Relaxed structures from a DFT study of an O vacancy near the interface of amorphous Al2O3 on amorphous InGa3Zn2O8

They can include metastable forms and reference structures, such as a clean host or a free molecule. Learned potentials proposed many of the starting structures, and made any amorphous part.

A periodic cell (Al104Ga60In20O315Zn40, charge +1, net moment 1 μB), relaxed in HSE06:
539
Lattice="11 11 0 -11 11 0 0 0 25.3497" pbc="T T T"
Ga -2.765 14.842 0.05
Ga -2.639 3.904 0.217
O -3.187 9.348 0.211
O 7.863 9.343 0.21
O 0.263 9.896 0.276
O 0.261 20.858 0.256
In 2.489 3.885 0.426
In 2.535 14.895 0.42
Zn -3.811 11.181 0.583
O -5.414 7.17 0.696
O 5.605 7.191 0.701
Zn 7.533 11.282 0.687
Zn -7.39 11.667 0.661
Zn 3.559 11.678 0.666
Ga -1.456 9.099 0.935
Ga -5.47 16.266 0.943
Ga -1.432 20.033 0.922
Ga 3.408 7.321 0.973
Ga 5.537 16.222 0.957
Ga 3.458 18.327 0.98
O 3.677 5.454 1.097
O 3.682 16.457 1.137
O -2.07 5.455 1.16
In -0.051 6.173 1.23
O 1.488 7.692 1.167
O -5.162 14.199 1.169
O 5.764 14.178 1.201
O 1.516 18.711 1.185
In 0.054 17.156 1.311
O -2.071 15.896 1.414
O -2.028 2.831 1.603
O 0.343 0.955 1.727
Zn -0.087 2.846 1.665
O -7.711 10.106 1.721
O 3.253 10.121 1.742
O 0.22 11.995 1.72
O -7.975 13.292 1.667
O 2.92 13.285 1.684
Zn -0.051 13.879 1.715
Zn 1.42 9.649 1.88
Zn -9.56 9.7 1.866
O 8.989 10.476 2.144
O -2.055 10.505 2.163
O -4.811 11.345 2.225
O 6.298 11.349 2.191
O 0.766 4.449 2.315
O -1.143 7.784 2.319
O 0.841 15.46 2.345
O -1.179 18.657 2.306
Ga -4.944 13.114 2.61
Ga 6.056 13.092 2.613
O 3.895 7.806 2.739
O -5.013 5.514 2.788
Zn -2.714 6.415 2.769
O -7.069 7.817 2.75
O -5.008 16.54 2.778
Zn -2.765 17.377 2.898
O -3.769 8.005 3.082
O 7.227 8.004 3.07
Ga 10.284 11.348 3.131
Ga -0.745 11.331 3.169
Zn -2.123 14.724 3.156
Zn -2.331 3.689 3.264
Ga -5.393 7.289 3.336
Ga 5.58 7.323 3.316
Ga -7.147 9.871 3.439
Ga -8.153 13.013 3.45
Ga 3.821 9.876 3.452
In -3.724 10.011 3.478
In 7.278 10.005 3.478
Ga 2.84 13.017 3.476
O 0.378 9.812 3.586
O 0.358 20.785 3.564
O -3.49 13.448 3.671
O 0.938 17.7 3.843
O 0.927 6.706 3.873
O 7.291 13.444 3.932
O 4.664 13.535 3.858
O -6.309 13.553 3.857
Zn -6.21 15.604 3.919
Zn 4.781 15.574 3.917
Ga -0.313 19.036 3.948
Ga -0.309 8.06 3.955
Ga 1.268 4.8 4.06
O -8.142 11.345 4.114
O 2.861 11.353 4.149
Ga 1.296 15.8 4.112
O -0.978 1.8 4.28
O -2.315 5.243 4.305
Zn 2.773 7.131 4.295
O -0.92 12.804 4.316
Zn 2.791 18.134 4.277
O -5.591 9.732 4.389
O 5.401 9.715 4.359
O -2.273 16.225 4.352
O 1.786 2.954 4.566
O 1.796 13.959 4.609
O 3.101 5.213 4.654
O 3.117 16.225 4.68
O -2.368 10.699 4.932
O 8.623 10.658 4.944
O -8.061 8.909 5.001
O 2.941 8.908 5.013
O 5.132 7.204 5.144
Zn -9.418 10.323 5.097
Zn 1.584 10.334 5.122
Ga -2.685 12.566 5.131
O -5.869 7.212 5.153
Ga 8.31 12.506 5.2
O -0.977 8.026 5.633
Ga 5.481 13.448 5.571
Ga -5.61 13.464 5.607
O -5.083 15.233 5.609
O 5.908 15.252 5.625
O -0.981 19 5.623
O 0.512 4.686 5.8
O 0.537 15.693 5.842
Zn -0.308 2.893 5.871
Zn -0.29 13.897 5.896
Ga -6.417 8.837 5.961
Ga 4.595 8.833 5.962
O -4.391 12.163 5.95
O 6.641 12.136 6.095
In -3.195 4.978 6.212
In -3.18 15.955 6.23
Zn 4.806 5.856 6.425
Zn 4.806 16.853 6.416
O -2.249 2.84 6.488
In 2.404 3.88 6.536
O -2.272 13.851 6.478
Zn -0.255 6.337 6.577
In 2.444 14.853 6.56
Zn -0.251 17.329 6.61
In -1.856 9.611 6.698
In 9.126 9.568 6.706
O 0.574 10.289 6.708
O 0.577 21.291 6.69
O -7.011 13.438 6.768
O 4.058 13.442 6.753
O -6.478 10.448 6.961
O 4.54 10.426 6.974
O -3.89 9.22 7.212
O 7.104 9.169 7.229
Ga -4.703 10.85 7.264
Ga 6.308 10.807 7.374
O 0.949 2.47 7.456
O -1.802 5.703 7.464
O 1.322 7.061 7.481
O 0.966 13.468 7.475
O -1.804 16.708 7.492
O 1.338 18.067 7.482
O 3.614 5.088 7.729
O -4.686 6.029 7.651
O 3.637 16.091 7.749
O -4.688 16.993 7.657
O 4.225 8.036 7.774
O -6.776 8.06 7.773
Ga 0.856 8.749 7.799
Zn -9.506 11.592 7.785
Zn 1.491 11.587 7.799
Ga 0.866 19.756 7.787
O -2.08 11.286 8.081
O 8.876 11.255 8.092
O -0.887 8.858 8.485
Ga -6.555 12.926 8.472
Ga 4.456 12.924 8.464
In -2.931 13.213 8.483
In 8.049 13.21 8.477
O -0.879 19.838 8.471
O -4.857 12.174 8.609
Zn 2.88 6.699 8.7
Ga -7.128 9.802 8.657
Ga 3.868 9.781 8.657
O 6.137 12.159 8.69
Zn 2.893 17.71 8.708
In -4.812 7.85 8.761
In 6.185 7.821 8.773
O -8.955 9.55 8.9
O 2.046 9.533 8.911
O -7.838 11.739 8.905
O 3.168 11.732 8.895
Ga 5.455 15.845 8.945
O -3.874 3.991 9.039
Ga -5.524 15.831 8.97
O -3.859 14.981 9.082
Ga 0.372 2.746 9.231
Zn -2.215 5.125 9.236
Ga 0.388 13.743 9.251
Zn -2.203 16.123 9.264
O -1.354 3.213 9.529
O -1.338 14.212 9.536
O -5.528 9.705 9.633
O 5.485 9.698 9.616
O 0.267 0.88 9.71
O 0.281 11.877 9.726
O -6.496 14.305 9.666
O 4.505 14.304 9.663
O 1.617 3.964 9.838
Ga -1.382 10.941 9.792
Ga 9.604 10.946 9.799
O 1.629 14.968 9.848
Ga -1.507 7.922 9.931
Ga -1.499 18.916 9.926
O -6.138 6.31 9.961
O 4.869 6.297 9.967
O -3.224 7.326 9.97
O -3.216 18.313 9.972
O -0.941 6.244 10.366
Zn -9.064 11.065 10.385
Zn 1.958 11.065 10.389
O -0.929 17.246 10.384
Zn -4.691 11.235 10.54
O 2.113 6.931 10.633
Zn 6.298 11.237 10.567
O -2.781 12.006 10.553
O 8.221 12.007 10.571
O 2.119 17.936 10.638
Ga 3.087 3.364 10.837
Ga 3.101 14.361 10.841
O -1.2 9.483 11
O -1.197 20.481 10.993
In 0.741 5.427 11.169
In 0.755 16.426 11.177
O -8.021 9.812 11.356
O 2.995 9.805 11.36
O -8.547 12.777 11.544
O 2.458 12.774 11.545
In -1.859 2.589 11.673
Zn -3.152 6.317 11.748
In -1.857 13.585 11.674
Ga 4.453 6.369 11.772
Zn -3.145 17.317 11.755
Ga 4.451 17.376 11.766
Ga 2.21 8.285 11.916
Ga 2.211 19.29 11.92
O -0.022 3.55 11.987
O 3.568 4.676 12.049
O -0.018 14.547 11.991
O -5.655 12.023 12.051
O 5.337 12.021 12.072
O 3.571 15.68 12.051
O -2.78 4.457 12.156
O -2.78 15.454 12.153
O -4.912 6.91 12.419
O 6.09 6.915 12.415
Zn -7.293 11.154 12.54
Zn 3.704 11.145 12.559
O -0.68 1.107 12.843
Ga 1.104 1.562 12.843
O -0.683 12.102 12.841
Ga 1.101 12.561 12.837
Ga -1.133 9.101 12.857
Ga -1.132 20.1 12.852
O 3.508 7.464 12.987
O -2.491 7.849 12.965
O 0.642 8.324 13.006
O 3.511 18.47 12.989
O -2.49 18.85 12.966
O 0.642 19.325 13.008
O 0.626 5.649 13.286
O 0.634 16.646 13.291
Ga -4.799 12.858 13.409
Ga 6.203 12.863 13.419
Ga -4.247 8.244 13.55
Ga 6.753 8.247 13.548
O -8.996 11.091 13.537
O 1.994 11.085 13.535
O -2.956 13.108 13.617
O 8.046 13.111 13.622
Al 0.067 4.058 13.703
O -4.991 14.667 13.679
O 6.012 14.671 13.684
Al 0.073 15.056 13.708
Al -3.163 4.092 13.843
Zn 4.137 4.147 13.783
O -4.425 10.037 13.788
O 6.577 10.039 13.79
Al -3.164 15.087 13.838
Zn 4.142 15.155 13.784
O 1.306 2.871 14.086
O 1.311 13.864 14.082
Al 0.717 7.054 14.286
Al 0.721 18.054 14.288
O -1.267 10.029 14.439
O 9.734 10.031 14.433
O -1.44 4.03 14.61
Ga -1.536 11.948 14.591
Ga 9.464 11.95 14.591
O -1.441 15.027 14.605
O -3.477 5.608 14.806
Al -7.235 7.502 14.833
Al 3.76 7.498 14.832
O -3.478 16.605 14.798
O 4.235 5.711 15.031
O 4.236 16.714 15.035
O -5.2 7.62 15.103
O 5.797 7.618 15.097
O -7.6 9.305 15.097
O 3.396 9.303 15.092
O -5.464 12.362 15.117
O 5.539 12.365 15.125
Al -8.955 10.485 15.166
Al 2.04 10.484 15.166
O 2.113 6.783 15.267
O -0.648 7.286 15.339
Al -4.499 10.846 15.32
Al 6.503 10.848 15.323
O 2.117 17.789 15.27
O -0.647 18.286 15.337
O 3.329 3.436 15.511
O 3.331 14.438 15.51
Al -5.093 5.799 15.639
Al -5.093 16.796 15.631
Al -2.209 17.501 15.745
Al -2.209 6.501 15.755
O -0.43 1.909 15.899
Al 1.483 2.522 15.858
Al 2.588 5.13 15.897
Al -1.013 9.002 15.946
O -2.909 11.38 15.914
O 8.095 11.378 15.914
O -0.429 12.908 15.894
Al 1.489 13.523 15.854
Al 2.589 16.133 15.894
Al -1.014 20.003 15.938
O 0.713 9.662 16.047
O 0.712 20.666 16.044
O 0.894 4.285 16.132
O -2.695 8.228 16.103
O -8.67 11.973 16.055
O 2.331 11.971 16.052
O 0.895 15.287 16.117
O -2.696 19.229 16.09
Al -6.169 13.701 16.172
Al 4.832 13.704 16.177
Al -1.118 3.572 16.404
Al -1.117 14.57 16.397
O -5.22 9.814 16.526
O 5.776 9.811 16.52
O -5.132 15.13 16.482
O 5.868 15.132 16.488
Al -4.368 8.225 16.748
Al 6.632 8.224 16.735
Al -6.886 9.37 16.735
Al 4.111 9.367 16.73
O -1.948 5.184 16.943
O -1.947 16.183 16.934
O -2.831 2.875 16.961
O -6.883 7.66 17.013
O 4.111 7.657 17.01
O -2.831 13.874 16.956
O -4.245 6.385 17.182
O -4.241 17.383 17.171
Al -3.612 4.42 17.369
Al -3.611 15.419 17.359
Al -2.939 12.215 17.48
Al 8.062 12.215 17.481
O 2.718 5.32 17.636
O -8.043 10.209 17.64
O 2.957 10.206 17.638
O 2.718 16.322 17.634
O -6.594 12.95 17.669
O 4.401 12.951 17.671
O 1.635 2.533 17.819
Al 1.208 9.628 17.779
O 1.638 13.54 17.812
Al 1.206 20.63 17.776
Al -8.223 12.034 17.926
Al 2.774 12.033 17.925
O -0.72 9.12 18.108
O -0.721 20.119 18.109
O -0.604 3.465 18.224
Al 1.257 4.354 18.227
Al 2.958 6.992 18.161
O 1.493 7.965 18.238
O -0.601 14.47 18.214
Al 1.259 15.357 18.227
Al 2.962 17.994 18.159
O 1.499 18.97 18.236
O -4.365 11.622 18.345
O 6.632 11.624 18.333
O -4.072 8.545 18.477
O 6.931 8.547 18.46
O -1.542 11.822 18.488
O 9.455 11.814 18.492
Al 0.02 1.807 18.559
O 0.206 5.746 18.573
O -10.02 11.201 18.61
O 0.982 11.209 18.599
Al 0.023 12.814 18.555
O 0.207 16.752 18.554
Al -3.657 6.842 18.937
Al -1.436 16.073 18.935
Al -3.658 17.847 18.924
Al -0.155 18.446 18.94
Al -1.438 5.069 18.955
Al -0.157 7.442 18.951
O -3.41 4.795 19.088
O -1.914 6.873 19.087
O -3.405 15.79 19.078
O -1.915 17.874 19.081
Al -5.763 12.553 19.216
Al 5.231 12.558 19.218
Al 9.547 10.244 19.346
Al -1.44 10.253 19.341
Al -4.52 10.074 19.4
Al 6.472 10.076 19.377
O -6.177 9.376 19.664
O 4.828 9.364 19.667
O -7.482 11.929 19.672
O 3.502 11.929 19.672
O 3.553 6.823 19.794
O 3.57 17.824 19.788
O 1.948 4.265 20.035
O 1.941 15.278 20.039
O -4.928 6.467 20.124
O 6.047 6.454 20.078
O -4.956 13.933 20.128
O 6.052 13.922 20.133
O -2.933 10.075 20.229
O 8.05 10.064 20.227
O 0.548 1.884 20.278
O 0.557 12.896 20.271
Al -9.949 11.142 20.493
Al 1.072 11.153 20.482
Al -4.771 15.718 20.493
Al 6.236 15.711 20.522
Al 4.997 7.84 20.646
Al -5.997 7.851 20.649
O -8.819 9.747 20.603
O 2.184 9.743 20.585
O 5.826 11.474 20.631
O -1.129 4.709 20.679
O 0.274 7.498 20.673
Al -7.151 10.463 20.678
Al 3.858 10.463 20.683
O -5.15 11.49 20.654
O -1.111 15.707 20.656
O 0.287 18.497 20.659
Al 3.013 5.493 20.793
O -0.472 10.324 20.778
Al 3.025 16.495 20.789
O -0.487 21.311 20.788
Al 1.384 3.061 21.21
Al 1.388 14.066 21.219
O 4.442 4.602 21.385
O 4.449 15.602 21.378
Al 0.134 5.831 21.526
Al 1.814 8.148 21.521
Al 6.66 12.836 21.478
Al -4.337 12.871 21.472
Al 0.149 16.833 21.505
Al 1.813 19.144 21.528
O -4.682 8.649 21.642
O 6.343 8.561 21.642
O 1.891 6.253 21.917
O -7.326 8.23 21.885
O 3.671 8.241 21.88
Al -3.284 9.583 21.893
Al 7.687 9.572 21.892
O 1.901 17.257 21.916
O -3.728 4.867 22.033
O 8.336 13.345 21.979
O -2.672 13.361 21.997
O -3.736 15.899 22.002
Al -2.038 4.214 22.143
Al -2.038 15.266 22.112
O -8.248 13.442 22.223
O 2.756 13.461 22.239
O -9.92 11.369 22.296
O 1.096 11.382 22.279
O 0.502 3.985 22.39
O 0.508 15.001 22.4
O -7.001 10.956 22.484
O 3.993 10.95 22.486
Al -0.28 10.165 22.585
Al -6.809 14.38 22.637
Al 4.207 14.389 22.646
Al -0.301 21.157 22.601
O -1.812 9.051 22.72
O -1.136 17.055 22.722
O -1.83 20.054 22.736
O -1.126 6.03 22.771
O 5.698 13.451 22.846
O -3.775 11.094 22.914
O 7.193 11.094 22.862
O -5.297 13.462 22.858
O 0.892 8.811 23.034
Al -8.452 11.83 23.031
Al 2.554 11.842 23.038
O 0.873 19.789 23.043
Al -4.351 5.752 23.437
O -5.908 6.407 23.413
O 5.056 6.435 23.41
Al -4.382 16.809 23.381
Al -1.675 7.467 23.543
Al -6.726 7.909 23.477
Al 4.27 7.955 23.478
Al -5.526 10.78 23.468
Al 5.457 10.83 23.516
Al -2.464 12.351 23.462
Al 8.518 12.356 23.463
Al -1.673 18.469 23.539
O -1.679 3.763 23.941
O -0.975 11.472 23.863
O 10.019 11.471 23.883
O -1.686 14.848 23.897
O -3.346 7.096 24.026
Al 0.085 3.96 24.06
O 5.449 9.169 24.147
Al 0.079 14.992 24.069
O -3.338 18.083 24.056
O -5.571 9.148 24.155
O -6.946 14.423 24.409
O 4.093 14.485 24.41
O 2.946 8.045 24.64
O 2.948 18.995 24.632
O -8.831 11.557 24.696
O 2.115 11.619 24.695
Al -5.293 13.627 24.749
O -4.315 4.574 24.83
Al 1.102 8.386 24.775
Al 5.752 13.592 24.765
O -4.383 15.606 24.756
Al 1.118 19.351 24.779
O -5.697 11.824 24.922
O 5.155 11.868 24.909
O 7.574 12.904 24.869
O -3.317 13.001 24.946
O 0.953 5.148 25.007
O -0.687 7.712 24.996
Al -4.375 8.158 25.029
Al 6.636 8.195 25.039
O 0.965 16.157 25.03
O -0.684 18.629 25.019
O 0.564 2.585 25.07
O 0.452 13.614 25.106
Al 0.438 0.734 25.207
Al 0.396 11.757 25.217
